Relaxed surfaces of Ge2AsPd8 (R-3c)

Miller indices refer to the conventional cell with roughly a = 7.4 Å, c = 42.0 Å. A slab's termination, or an adsorbate's site, needn't be the most stable one. Unless it was free, the lattice is the bulk crystal's, which may come from another functional.

A (0001) slab (4 As, 8 Ge and 32 Pd atoms), relaxed in r2SCAN with the first 17 atoms held:
44
Lattice="7.3285 0 0 -3.6643 6.3467 0 0 0 26.9706" pbc="T T F"
Pd -0.935 2.059 11.261
Pd 2.349 4.507 11.261
Pd -1.414 6.127 11.261
As 3.664 2.116 11.633
Ge 0 4.231 11.994
As 0 0 12.355
Pd 4.6 0.057 12.727
Pd 1.414 2.335 12.727
Pd 4.98 3.955 12.727
Pd 3.664 2.116 14.243
Pd -0.865 1.51 14.265
Pd 2.789 4.843 14.265
Pd -1.924 6.341 14.265
Pd 0 4.231 14.495
Ge 4.832 0.093 15.546
Ge 1.328 2.116 15.546
Ge 4.832 4.139 15.546
Pd 0 0 7.082
Pd 0.81 2.735 7.319
Pd -1.701 4.278 7.319
Pd 0.891 5.681 7.319
Pd 3.664 2.116 7.519
Ge 2.321 0.105 8.387
Ge 6.077 1.957 8.387
Ge 2.595 4.284 8.387
Pd 0 4.231 9.542
Pd 0 0 9.679
Pd 4.509 0.585 9.792
Pd 1.916 2.149 9.792
Pd 4.567 3.613 9.792
Pd 0 0 16.635
Pd -0.876 2.743 16.792
Pd 1.726 4.216 16.792
Pd -0.85 5.734 16.792
Pd 3.664 2.116 16.898
Pd 5.024 0.184 18.372
Pd 1.311 1.904 18.372
Pd 4.657 4.259 18.372
As 0 4.231 18.74
Ge 0 0 19.275
As 3.664 2.116 19.415
Pd -1.155 2.257 19.635
Pd 2.287 4.218 19.635
Pd -1.132 6.218 19.635

A (0001) slab (8 As, 16 Ge and 64 Pd atoms), relaxed in r2SCAN with the first 34 atoms held:
88
Lattice="7.3285 0 0 0 12.6934 0 0 0 28.4863" pbc="T T F"
Ge 1.168 2.208 11.425
Ge 4.993 4.231 11.425
Ge 1.168 6.254 11.425
Ge 4.832 8.555 11.425
Ge 1.328 10.578 11.425
Ge 4.832 12.601 11.425
Pd 3.664 2.116 12.476
Pd 0 8.462 12.476
Pd 1.74 0.006 12.706
Pd 6.454 1.504 12.706
Pd 0 4.231 12.727
Pd 2.799 4.837 12.706
Pd 5.404 6.352 12.706
Pd 2.789 7.851 12.706
Pd 3.664 10.578 12.727
Pd 6.464 11.184 12.706
Pd 1.315 2.392 14.243
Pd 5.078 4.012 14.243
Pd 0.935 6.29 14.243
Pd 4.98 8.738 14.243
Pd 1.414 10.359 14.243
Pd 4.6 12.637 14.243
As 0 0 14.616
As 3.664 6.347 14.616
Ge 3.664 2.116 14.977
Ge 0 8.462 14.977
As 0 4.231 15.337
As 3.664 10.578 15.337
Pd 2.251 0.219 15.71
Pd 6.013 1.84 15.71
Pd 2.729 4.288 15.71
Pd 5.915 6.566 15.71
Pd 2.349 8.186 15.71
Pd 6.393 10.635 15.71
Pd 6.14 10.385 7.41
Pd 2.525 0.204 7.458
Pd 2.522 4.06 7.486
As 0.078 4.271 7.596
As 3.745 10.725 7.584
Ge 0.113 12.518 7.789
Ge 3.644 6.258 7.88
As 3.858 2.169 8.273
As 7.305 8.435 8.27
Pd 1.247 6.321 8.374
Pd 1.413 10.523 8.384
Pd 5.118 12.663 8.533
Pd 0.7 2.079 8.623
Pd 5.147 4.491 8.595
Pd 4.329 8.461 8.683
Pd 0.153 4.353 10.09
Pd 6.408 6.98 10.082
Pd 3.616 10.753 10.085
Pd 2.831 0.726 10.166
Pd 5.541 2.174 10.188
Pd 2.856 3.558 10.172
Pd 1.75 8.45 10.167
Pd 6.447 9.924 10.163
Pd 3.626 6.293 10.389
Pd 0.037 12.611 10.353
Pd 0.821 2.772 17.197
Pd 0.903 5.784 17.23
Pd 4.556 9.043 17.218
Pd 1.973 10.587 17.236
Pd 4.543 12.088 17.208
Pd 5.603 4.179 17.26
Pd 0.016 0.044 17.356
Pd 3.669 2.083 17.424
Pd 0 8.554 17.426
Pd 3.682 6.312 17.607
Ge 2.602 4.149 18.33
Ge 6.075 6.509 18.3
Ge 2.333 8.313 18.313
Ge 2.355 0.073 18.409
Ge 6.212 10.689 18.511
Ge 6.458 2.075 18.917
Pd 3.839 10.535 19.526
Pd 7.321 4.335 19.587
Pd 4.486 0.678 19.704
Pd 1.811 2.122 19.703
Pd 4.559 3.435 19.779
Pd 0.675 7.064 19.817
Pd 5.776 8.623 19.781
Pd 0.986 9.954 19.779
Pd 7.012 12.533 20
Pd 2.557 5.248 20.403
Pd 5.206 6 20.416
Pd 3.242 7.943 20.432
Pd 2.208 12.238 20.747

A (10-11) slab (8 As, 16 Ge and 64 Pd atoms), relaxed in r2SCAN with the first 32 atoms held:
88
Lattice="7.3285 0 0 -3.6643 14.363 0 0 0 26.5489" pbc="T T F"
Ge 6.161 3.188 11.142
Pd 3.664 4.241 11.079
Pd 1.924 1.935 11.428
Pd 2.799 11.716 11.492
Pd 6.393 0.405 11.592
Pd 0.875 4.558 11.65
As 3.664 0.045 11.703
Pd 0 11.827 12.088
Pd -2.251 13.358 12.081
Ge -2.336 10.539 12.28
Pd 5.078 7.719 12.478
Pd 0 9.25 12.471
Pd 4.539 2.156 12.91
As 0 6.669 12.856
Pd 2.729 6.309 12.967
Pd 5.589 4.779 13.131
Pd 2.799 9.361 13.068
Ge 2.496 3.526 13.417
Pd 0 2.473 13.481
Pd 1.315 13.597 13.684
Ge 0 0 13.849
Pd 2.349 0.766 14.014
Pd 3.664 11.89 14.217
Ge 1.168 10.836 14.281
Pd 0.865 5.002 14.63
Pd -1.924 9.584 14.567
Pd 0.935 8.054 14.731
As 3.664 7.694 14.842
Pd -0.875 12.207 14.788
Pd 3.664 5.113 15.227
Pd -1.414 6.644 15.22
Ge 6 3.824 15.418
Pd -2.43 12.479 7.522
Ge -0.153 13.372 7.506
Pd 3.369 1.531 7.576
Ge 5.723 2.358 7.64
Pd 2.144 14.263 7.651
Ge -2.528 9.911 8.099
Pd -0.082 10.954 8.122
Pd 4.415 4.243 8.432
Pd 4.525 7.337 8.41
Pd 1.679 8.531 8.406
As -0.104 6.758 8.477
Pd 2.7 11.16 8.562
Pd -0.148 4.209 8.688
Pd 2.154 5.686 8.98
Ge 2.18 3.156 9.15
Pd 0.093 1.611 9.31
As 3.536 13.387 9.537
Pd -1.463 14.25 9.497
Pd -0.918 8.805 9.799
Pd 0.975 13.061 9.804
Pd 4.534 1.777 9.977
Pd -2.003 11.45 10.071
Ge 1.118 10.208 10.294
Pd 3.587 9.166 10.394
Pd -1.337 5.916 10.461
Ge 3.652 6.7 10.658
Pd 1.249 7.417 10.894
Pd 5.823 1.117 15.496
Pd 3.498 2.544 15.785
Pd 2.832 9.835 16.033
As -0.068 14.307 16.035
Pd -2.799 13.947 16.138
Pd 0.766 2.583 16.204
Pd 1.704 12.431 16.253
Pd 0.036 10.075 16.484
Ge -2.532 11.267 16.631
Pd 2.422 6.96 16.802
Ge 0.026 7.619 17.027
Pd 4.988 8.418 17.126
Pd -0.008 5.189 17.26
Pd 5.532 2.923 17.697
Pd 4.6 5.513 17.84
Pd -0.757 12.54 17.81
Pd 2.485 1.08 17.986
Pd 5.055 0.144 18.083
As -0.003 0.99 18.114
Ge 3.063 3.613 18.051
Ge 1.379 11.183 18.433
Pd 3.553 12.766 18.351
Pd 1.442 8.617 18.793
Pd 3.69 10.136 18.758
Pd 0.831 3.205 18.904
Pd -0.899 10.019 19.008
Pd 2.047 5.683 19.122
As 3.767 7.567 19.108
Pd -0.939 7.177 19.2

A (01-12) slab (8 As, 16 Ge and 64 Pd atoms), relaxed in r2SCAN with the first 32 atoms held:
88
Lattice="7.3285 0 0 0 14.823 0 0 0 25.8025" pbc="T T F"
Pd 6.454 6.139 10.615
Pd 4.539 13.55 10.615
Pd 1.315 4.412 11.027
Pd 2.349 11.824 11.027
Pd 3.664 6.185 11.267
Pd 0 13.596 11.267
Ge 1.168 7.166 11.656
Ge 2.496 14.577 11.656
Pd 5.589 1.01 11.927
Pd 5.404 8.421 11.927
Pd 2.729 2.465 12.426
Pd 0.935 9.877 12.426
As 0 2.838 12.478
As 3.664 10.25 12.478
Pd 5.078 3.95 12.58
Pd 5.915 11.361 12.58
Pd 0 5.34 13.223
Pd 3.664 12.751 13.223
Pd 0.865 0.577 13.38
Pd 2.799 7.989 13.38
Ge 4.993 6.588 13.594
Ge 6 14 13.594
Pd 2.799 5.188 13.809
Pd 0.865 12.599 13.809
Pd 3.664 0.425 13.966
Pd 0 7.837 13.966
Pd 5.915 1.815 14.609
Pd 5.078 9.227 14.609
As 3.664 2.927 14.711
As 0 10.338 14.711
Pd 0.935 3.3 14.763
Pd 2.729 10.711 14.763
Pd 3.68 7.302 7.497
Pd 7.312 14.713 7.497
Pd 4.652 2.405 7.731
Pd 6.341 9.817 7.731
Pd 0.039 2.498 7.781
Pd 6.642 7.098 7.776
Pd 3.625 9.91 7.781
Pd 4.35 14.509 7.776
Ge 2.231 1.241 7.851
Ge 1.433 8.653 7.851
Pd 2.339 3.703 8.501
As 7.284 4.807 8.513
Pd 1.326 11.115 8.501
As 3.709 12.219 8.513
Pd 4.724 5.122 8.638
Pd 6.269 12.533 8.638
Pd 1.71 6.47 9.146
Pd 1.955 13.882 9.146
Ge 6.02 0.543 9.413
Ge 4.973 7.954 9.413
Pd 3.595 1.383 10.006
Pd 0.07 8.795 10.006
Pd 6.074 3.182 10.089
Pd 4.919 10.594 10.089
Pd 0.84 1.382 10.43
Pd 2.824 8.793 10.43
Ge 3.7 3.843 10.524
Ge 7.292 11.254 10.524
Pd 5.394 4.704 15.234
Pd 5.598 12.116 15.234
Ge 1.181 5.947 15.555
Ge 2.483 13.358 15.555
Pd 3.642 7.007 15.851
Pd 0.023 14.419 15.851
Pd 2.37 1.381 16.126
Pd 1.294 8.792 16.126
Pd 6.483 7.02 16.485
Pd 4.51 14.431 16.485
Ge 7.308 1.999 16.762
Pd 2.771 4.351 16.754
Ge 3.684 9.41 16.762
Pd 0.893 11.763 16.754
Pd 4.94 2.636 17.267
Pd 7.277 4.422 17.326
Pd 6.053 10.047 17.267
Pd 3.716 11.833 17.326
Ge 4.853 5.316 17.623
Ge 6.14 12.727 17.623
Pd 1.765 6.72 17.935
Pd 1.9 14.131 17.935
Pd 6.367 0.315 18.349
Pd 4.626 7.726 18.349
As 3.702 0.901 18.455
Pd 1.667 2.352 18.504
As 7.29 8.313 18.455
Pd 1.998 9.763 18.504

A (10-14) slab (8 As, 16 Ge and 64 Pd atoms), relaxed in r2SCAN with the first 34 atoms held:
88
Lattice="7.3285 0 0 0 16.5357 0 0 0 25.1853" pbc="T T F"
Pd 3.664 3.015 10.781
Pd 3.664 11.283 10.781
Pd 0.865 3.343 11.291
Pd 6.464 11.611 11.291
Pd 5.915 1.6 11.368
Pd 0 6.12 11.394
Pd 1.414 9.868 11.368
Pd 0 14.387 11.394
Pd 4.539 6.63 11.802
Pd 2.789 14.898 11.802
Ge 2.496 5.169 11.853
Ge 4.832 13.437 11.853
As 3.664 0.773 12.117
As 3.664 9.04 12.117
Pd 0.935 0.482 12.356
Pd 6.393 8.75 12.356
Pd 5.589 4.119 12.593
Pd 1.74 12.387 12.593
Pd 1.924 7.397 13.089
Pd 5.404 15.665 13.089
Pd 2.729 2.766 13.326
Pd 4.6 11.034 13.326
As 0 2.475 13.565
As 0 10.743 13.565
Ge 6.161 6.347 13.829
Ge 1.168 14.614 13.829
Pd 0.875 4.886 13.88
Pd 6.454 13.154 13.88
Pd 5.078 1.647 14.313
Pd 3.664 5.396 14.288
Pd 2.251 9.915 14.313
Pd 3.664 13.664 14.288
Pd 4.529 8.172 14.391
Pd 2.799 16.44 14.391
Pd 1.96 0.569 7.441
Pd 1.971 12.223 7.925
Pd 6.499 15.865 7.913
Pd 5.119 3.893 8.04
Pd 1.058 7.307 8.033
As 3.924 15.619 7.954
As 3.573 7.441 8.16
Pd 4.536 1.381 8.54
Ge 2.34 2.841 8.531
Pd 2.851 9.782 8.49
Pd 0.491 4.678 8.625
Ge 5.047 11.199 8.676
Pd 6.732 13.117 8.73
Pd 7.273 2.007 8.798
Pd 0.051 10.352 8.876
Pd 5.665 6.449 9.096
Pd 4.063 13.434 9.149
Pd 1.658 14.802 9.083
Pd 3.052 5.207 9.227
Pd 5.018 8.994 9.937
Ge 0.007 8.174 10.021
Pd 2.344 0.744 10.073
Ge 7.322 16.453 10.083
Ge 6.026 4.087 10.194
Ge 1.34 12.451 10.173
Pd 4.941 15.721 10.285
Pd 2.432 7.578 10.359
Pd 0.034 8.336 14.848
Pd 7.277 0.021 14.967
Pd 1.224 12.177 15.33
Pd 6.079 4.233 15.425
Ge 4.934 15.599 15.489
Pd 1.381 2.359 15.648
Ge 3.722 3.301 15.608
Ge 3.675 11.577 15.642
Pd 5.988 10.682 15.737
Ge 2.212 7.289 15.783
Pd 2.085 4.854 16.611
Pd 5.348 13.236 16.605
Pd 0.581 14.427 16.639
Pd 4.411 6.496 16.731
Pd 3.542 9.325 16.732
Pd 3.749 1.164 16.849
Pd 7.259 6.471 16.799
Ge 5.85 8.478 16.906
Ge 1.382 0.26 17.025
Pd 0.819 9.71 17.095
Pd 3.179 14.993 17.08
Pd 6.588 1.811 17.171
As 0.1 12.082 17.518
As 7.217 4.135 17.63
Pd 5.849 15.862 17.626
Pd 4.703 3.894 17.742
Pd 2.597 12.334 17.652
